Relaxed crystal structures

MgZnSnGeN4 (Pc), relaxed in r2SCAN:
{"group": "Pn", "cell": {"a": 6.658, "b": 5.672, "c": 5.331, "beta": 89.91}, "sites": [["Ge", "2a", 0, 0.8274, 0], ["Mg", "2a", 0.4994, 0.8414, 0.9944], ["Zn", "2a", 0.2484, 0.3254, -0.0013], ["Sn", "2a", 0.7518, 0.3327, -0.0016], ["N", "2a", 0.2318, 0.6752, 0.8871], ["N", "2a", 0.768, 0.6779, 0.8834], ["N", "2a", 0.0003, 0.1395, 0.8875], ["N", "2a", 0.4993, 0.1807, 0.8495]]}

LiCuMgSnS4 (Pc), relaxed in r2SCAN:
{"group": "Pn", "cell": {"a": 7.803, "b": 6.819, "c": 6.427, "beta": 89.92}, "sites": [["Cu", "2a", 0, 0.8366, 0], ["Sn", "2a", 0.4995, 0.8351, -0.0005], ["Mg", "2a", 0.25, 0.3295, -0.0016], ["Li", "2a", 0.749, 0.3298, -0.0011], ["S", "2a", 0.2418, 0.6715, 0.8786], ["S", "2a", 0.7577, 0.6709, 0.8815], ["S", "2a", 0.9968, 0.1559, 0.8758], ["S", "2a", 0.5019, 0.1629, 0.8587]]}

Zn2TiSnN4 (Pmn21), relaxed in r2SCAN:
{"group": "Pmn2_1", "cell": {"a": 6.645, "b": 5.714, "c": 5.346}, "sites": [["Zn", "4b", 0.2496, 0.3323, 0], ["Sn", "2a", 0.5, 0.8335, 0.0004], ["Ti", "2a", 0, 0.8256, 0.0005], ["N", "4b", 0.2406, 0.6693, 0.8828], ["N", "2a", 0, 0.1468, 0.8883], ["N", "2a", 0.5, 0.1699, 0.8586]]}

ZnInAlSnN4 (Pc), relaxed in r2SCAN:
{"group": "Pn", "cell": {"a": 6.689, "b": 5.779, "c": 5.418, "beta": 90.09}, "sites": [["Zn", "2a", 0, 0.8306, 0], ["Sn", "2a", 0.4976, 0.8368, 0.0003], ["Al", "2a", 0.249, 0.3269, 0.0011], ["In", "2a", 0.7494, 0.3429, -0.0013], ["N", "2a", 0.2496, 0.6419, 0.9], ["N", "2a", 0.7488, 0.6873, 0.8493], ["N", "2a", 0.0199, 0.1715, 0.8822], ["N", "2a", 0.4778, 0.1732, 0.8795]]}

ZnGa2SnN4 (Cmc21), relaxed in r2SCAN:
{"group": "Cmc2_1", "cell": {"a": 6.527, "b": 11.374, "c": 5.328}, "sites": [["Zn", "4a", 0, 0.1645, 0], ["Sn", "4a", 0, 0.6664, 0.0015], ["Ga", "8b", 0.2522, 0.419, 0.001], ["N", "8b", 0.2479, 0.0779, 0.8668], ["N", "4a", 0, 0.3383, 0.8912], ["N", "4a", 0, 0.8393, 0.8849]]}

Mg8Zn8Sn8Ge8AsN31 (P1), relaxed in r2SCAN:
{"group": "P1", "cell": {"a": 11.439, "b": 10.734, "c": 10.313, "alpha": 58.7, "beta": 56.32, "gamma": 90}, "sites": [["Ge", "1a", 0.414, 0, 0], ["Ge", "1a", 0.9051, 0.002, 0.008], ["Ge", "1a", 0.433, 0.5258, 0.9746], ["Ge", "1a", 0.9071, 0.5079, -0.0032], ["Ge", "1a", 0.3313, 0.0016, 0.5044], ["Ge", "1a", 0.8315, 0.0054, 0.499], ["Ge", "1a", 0.3353, 0.5064, 0.5033], ["Ge", "1a", 0.8299, 0.5055, 0.5032], ["Mg", "1a", 0.1584, 0.2423, 0.5504], ["Mg", "1a", 0.6602, 0.2519, 0.5034], ["Mg", "1a", 0.1706, 0.7397, 0.5037], ["Mg", "1a", 0.6708, 0.7574, 0.4942], ["Mg", "1a", 0.0739, 0.2506, 1.0039], ["Mg", "1a", 0.5747, 0.2539, 1.0003], ["Mg", "1a", 0.0746, 0.7559, 0.9973], ["Mg", "1a", 0.5805, 0.7549, 1.0002], ["Zn", "1a", 0.0023, 0.3901, 0.2496], ["Zn", "1a", 0.5322, 0.3797, 0.25], ["Zn", "1a", 0.0331, 0.8729, 0.2485], ["Zn", "1a", 0.5358, 0.8814, 0.25], ["Zn", "1a", 0.4581, 0.3782, 0.7543], ["Zn", "1a", 0.9546, 0.3793, 0.7539], ["Zn", "1a", 0.4613, 0.8837, 0.7452], ["Zn", "1a", 0.9616, 0.8817, 0.7476], ["Sn", "1a", 0.2874, 0.125, 0.7597], ["Sn", "1a", 0.7886, 0.1297, 0.7489], ["Sn", "1a", 0.2866, 0.6274, 0.7566], ["Sn", "1a", 0.7942, 0.6362, 0.7436], ["Sn", "1a", 0.1991, 0.0959, 0.2629], ["Sn", "1a", 0.7029, 0.1303, 0.2526], ["Sn", "1a", 0.2051, 0.6237, 0.2514], ["Sn", "1a", 0.7031, 0.6269, 0.2551], ["As", "1a", 0.1945, 0.3273, 0.2572], ["N", "1a", 0.7172, 0.3347, 0.2309], ["N", "1a", 0.2202, 0.8297, 0.2316], ["N", "1a", 0.7167, 0.8303, 0.2354], ["N", "1a", 0.2922, 0.3309, 0.7359], ["N", "1a", 0.7929, 0.3323, 0.7312], ["N", "1a", 0.2928, 0.8313, 0.7354], ["N", "1a", 0.7958, 0.8372, 0.7285], ["N", "1a", 0.4513, 0.0605, 0.7706], ["N", "1a", 0.9447, 0.057, 0.7797], ["N", "1a", 0.4593, 0.5703, 0.7568], ["N", "1a", 0.9508, 0.5629, 0.7667], ["N", "1a", 0.0178, 0.0518, 0.2716], ["N", "1a", 0.5224, 0.0641, 0.2697], ["N", "1a", 0.0196, 0.5709, 0.2671], ["N", "1a", 0.5228, 0.5612, 0.2716], ["N", "1a", 0.062, 0.4518, -0.0057], ["N", "1a", 0.5773, 0.4571, -0.0097], ["N", "1a", 0.065, 0.9499, -0.001], ["N", "1a", 0.5698, 0.9489, 0.001], ["N", "1a", 0.1762, 0.4562, 0.5068], ["N", "1a", 0.6751, 0.4478, 0.5029], ["N", "1a", 0.1757, 0.9306, 0.5122], ["N", "1a", 0.6764, 0.9505, 0.4983], ["N", "1a", 0.3382, 0.1753, 0.5074], ["N", "1a", 0.825, 0.1766, 0.5056], ["N", "1a", 0.3426, 0.6796, 0.5022], ["N", "1a", 0.835, 0.6798, 0.501], ["N", "1a", 0.4079, 0.1735, 0.9999], ["N", "1a", 0.9043, 0.1791, 1.0023], ["N", "1a", 0.4157, 0.6917, 0.9914], ["N", "1a", 0.9036, 0.6798, 1.0011]]}

Mg16Sn8Ge8AsN31 (P1), relaxed in HSEsol:
{"group": "P1", "cell": {"a": 11.422, "b": 10.647, "c": 10.309, "alpha": 58.93, "beta": 56.36, "gamma": 89.95}, "sites": [["Ge", "1a", 0.414, 0, 0], ["Ge", "1a", 0.9057, 0.0031, 0.0068], ["Ge", "1a", 0.4333, 0.5271, 0.9729], ["Ge", "1a", 0.9082, 0.5089, 0.9944], ["Ge", "1a", 0.3315, 0.002, 0.5034], ["Ge", "1a", 0.8321, 0.0056, 0.4979], ["Ge", "1a", 0.3355, 0.5067, 0.5026], ["Ge", "1a", 0.8296, 0.5065, 0.5033], ["Mg", "1a", 0.1579, 0.2415, 0.5493], ["Mg", "1a", 0.6566, 0.2479, 0.5073], ["Mg", "1a", 0.1702, 0.7394, 0.5041], ["Mg", "1a", 0.6703, 0.7583, 0.4936], ["Mg", "1a", 0.0738, 0.2489, 0.0051], ["Mg", "1a", 0.5742, 0.253, 0.0005], ["Mg", "1a", 0.0758, 0.7583, 0.995], ["Mg", "1a", 0.5804, 0.7552, -0.0001], ["Mg", "1a", 0.994, 0.3937, 0.2514], ["Mg", "1a", 0.532, 0.3777, 0.2491], ["Mg", "1a", 0.034, 0.8678, 0.2484], ["Mg", "1a", 0.5365, 0.8801, 0.2494], ["Mg", "1a", 0.4588, 0.3777, 0.7524], ["Mg", "1a", 0.9551, 0.3784, 0.7527], ["Mg", "1a", 0.4605, 0.8812, 0.7455], ["Mg", "1a", 0.9616, 0.8802, 0.7468], ["Sn", "1a", 0.2853, 0.1252, 0.7592], ["Sn", "1a", 0.787, 0.1298, 0.7478], ["Sn", "1a", 0.2843, 0.6268, 0.7567], ["Sn", "1a", 0.7918, 0.6363, 0.7435], ["Sn", "1a", 0.1999, 0.0955, 0.2622], ["Sn", "1a", 0.7053, 0.1308, 0.252], ["Sn", "1a", 0.2075, 0.6231, 0.2513], ["Sn", "1a", 0.7053, 0.6268, 0.254], ["As", "1a", 0.1972, 0.3288, 0.2539], ["N", "1a", 0.7213, 0.3357, 0.2289], ["N", "1a", 0.2239, 0.8296, 0.2302], ["N", "1a", 0.7204, 0.8307, 0.2329], ["N", "1a", 0.2911, 0.3314, 0.7336], ["N", "1a", 0.7915, 0.3329, 0.7289], ["N", "1a", 0.2911, 0.8314, 0.7333], ["N", "1a", 0.7943, 0.8376, 0.7268], ["N", "1a", 0.4473, 0.0614, 0.7736], ["N", "1a", 0.9425, 0.0602, 0.7802], ["N", "1a", 0.4576, 0.5746, 0.7565], ["N", "1a", 0.9484, 0.5659, 0.7671], ["N", "1a", 0.0177, 0.0499, 0.2744], ["N", "1a", 0.5239, 0.0676, 0.2706], ["N", "1a", 0.0217, 0.5777, 0.2671], ["N", "1a", 0.524, 0.5635, 0.2727], ["N", "1a", 0.0636, 0.4541, 0.9901], ["N", "1a", 0.5781, 0.4599, 0.9858], ["N", "1a", 0.066, 0.9536, 0.9947], ["N", "1a", 0.5712, 0.9522, -0.0034], ["N", "1a", 0.1784, 0.458, 0.5036], ["N", "1a", 0.6792, 0.4497, 0.4974], ["N", "1a", 0.1793, 0.934, 0.5065], ["N", "1a", 0.6785, 0.954, 0.4948], ["N", "1a", 0.3356, 0.1731, 0.5115], ["N", "1a", 0.8233, 0.175, 0.5082], ["N", "1a", 0.3407, 0.678, 0.5053], ["N", "1a", 0.8311, 0.6782, 0.5054], ["N", "1a", 0.4059, 0.1717, 0.0036], ["N", "1a", 0.9028, 0.1779, 0.0055], ["N", "1a", 0.4142, 0.6899, 0.9955], ["N", "1a", 0.9031, 0.6783, 0.0041]]}

Mg8Zn8Sn7Ge9AsN31 (P1), relaxed in HSEsol:
{"group": "P1", "cell": {"a": 11.291, "b": 10.634, "c": 10.196, "alpha": 58.68, "beta": 56.4, "gamma": 89.98}, "sites": [["Ge", "1a", 0.414, 0, 0], ["Ge", "1a", 0.9115, 0.0037, 0.0024], ["Ge", "1a", 0.4378, 0.5255, 0.9686], ["Ge", "1a", 0.9137, 0.5099, 0.9903], ["Ge", "1a", 0.3368, 0.0071, 0.4915], ["Ge", "1a", 0.8428, 0.0079, 0.4921], ["Ge", "1a", 0.3397, 0.5081, 0.4971], ["Ge", "1a", 0.8349, 0.5069, 0.4981], ["Ge", "1a", 0.2064, 0.1002, 0.255], ["Mg", "1a", 0.1633, 0.2437, 0.5421], ["Mg", "1a", 0.6659, 0.2533, 0.498], ["Mg", "1a", 0.1758, 0.7469, 0.4929], ["Mg", "1a", 0.6772, 0.7598, 0.4873], ["Mg", "1a", 0.0833, 0.2502, 0.0016], ["Mg", "1a", 0.5752, 0.2537, -0.0024], ["Mg", "1a", 0.081, 0.7582, 0.991], ["Mg", "1a", 0.5845, 0.7577, -0.0059], ["Zn", "1a", 0.0097, 0.3908, 0.2443], ["Zn", "1a", 0.5378, 0.3824, 0.243], ["Zn", "1a", 0.0422, 0.8757, 0.2438], ["Zn", "1a", 0.5413, 0.8829, 0.2443], ["Zn", "1a", 0.4598, 0.3773, 0.7533], ["Zn", "1a", 0.9607, 0.3807, 0.7488], ["Zn", "1a", 0.4684, 0.8867, 0.7368], ["Zn", "1a", 0.9693, 0.8857, 0.7362], ["Sn", "1a", 0.293, 0.1271, 0.7523], ["Sn", "1a", 0.7931, 0.1314, 0.7443], ["Sn", "1a", 0.292, 0.6299, 0.7491], ["Sn", "1a", 0.7998, 0.6376, 0.738], ["Sn", "1a", 0.7099, 0.1333, 0.2455], ["Sn", "1a", 0.2101, 0.6231, 0.2456], ["Sn", "1a", 0.7089, 0.6287, 0.2486], ["As", "1a", 0.2022, 0.3188, 0.2489], ["N", "1a", 0.7234, 0.337, 0.2242], ["N", "1a", 0.2248, 0.8261, 0.2263], ["N", "1a", 0.7226, 0.8317, 0.2287], ["N", "1a", 0.2983, 0.3325, 0.7283], ["N", "1a", 0.7961, 0.3331, 0.7277], ["N", "1a", 0.298, 0.8355, 0.7236], ["N", "1a", 0.8002, 0.837, 0.725], ["N", "1a", 0.4557, 0.0626, 0.7668], ["N", "1a", 0.9494, 0.0583, 0.7747], ["N", "1a", 0.4648, 0.5727, 0.7492], ["N", "1a", 0.9578, 0.566, 0.7595], ["N", "1a", 0.0373, 0.0533, 0.2699], ["N", "1a", 0.5299, 0.0666, 0.262], ["N", "1a", 0.0247, 0.57, 0.2625], ["N", "1a", 0.5282, 0.5638, 0.2652], ["N", "1a", 0.069, 0.4537, 0.9879], ["N", "1a", 0.5837, 0.4591, 0.9832], ["N", "1a", 0.0716, 0.9524, 0.9944], ["N", "1a", 0.5737, 0.9531, -0.0049], ["N", "1a", 0.1811, 0.4562, 0.4997], ["N", "1a", 0.6788, 0.4493, 0.499], ["N", "1a", 0.1847, 0.9481, 0.4838], ["N", "1a", 0.6878, 0.9551, 0.488], ["N", "1a", 0.3439, 0.1776, 0.5001], ["N", "1a", 0.8318, 0.1778, 0.5004], ["N", "1a", 0.3463, 0.6818, 0.4958], ["N", "1a", 0.8421, 0.6822, 0.4942], ["N", "1a", 0.3948, 0.1672, 0.0145], ["N", "1a", 0.9121, 0.1806, -0.0023], ["N", "1a", 0.4188, 0.6909, 0.9855], ["N", "1a", 0.91, 0.6829, -0.0069]]}

Zn4SnP2S3 (I-4m2), relaxed in HSEsol:
{"group": "I-4m2", "cell": {"a": 3.89, "c": 27.079}, "sites": [["Sn", "2a", 0, 0, 0], ["P", "4f", 0, 0.5, 0.0568], ["Zn", "4e", 0, 0, 0.6051], ["S", "4f", 0, 0.5, 0.6538], ["Zn", "4e", 0, 0, 0.202], ["S", "2c", 0, 0.5, 0.25]]}

ZnGa2SnN4 (Pc), relaxed in HSEsol:
{"group": "Pn", "cell": {"a": 6.509, "b": 5.621, "c": 5.278, "beta": 89.97}, "sites": [["Ga", "2a", 0, 0.8323, 0], ["Zn", "2a", 0.4991, 0.8363, -0.0007], ["Ga", "2a", 0.2491, 0.327, 0.0008], ["Sn", "2a", 0.7502, 0.3358, 0.0001], ["N", "2a", 0.2408, 0.6576, 0.8892], ["N", "2a", 0.7583, 0.6767, 0.8677], ["N", "2a", 0.0082, 0.1574, 0.8855], ["N", "2a", 0.4911, 0.175, 0.8667]]}
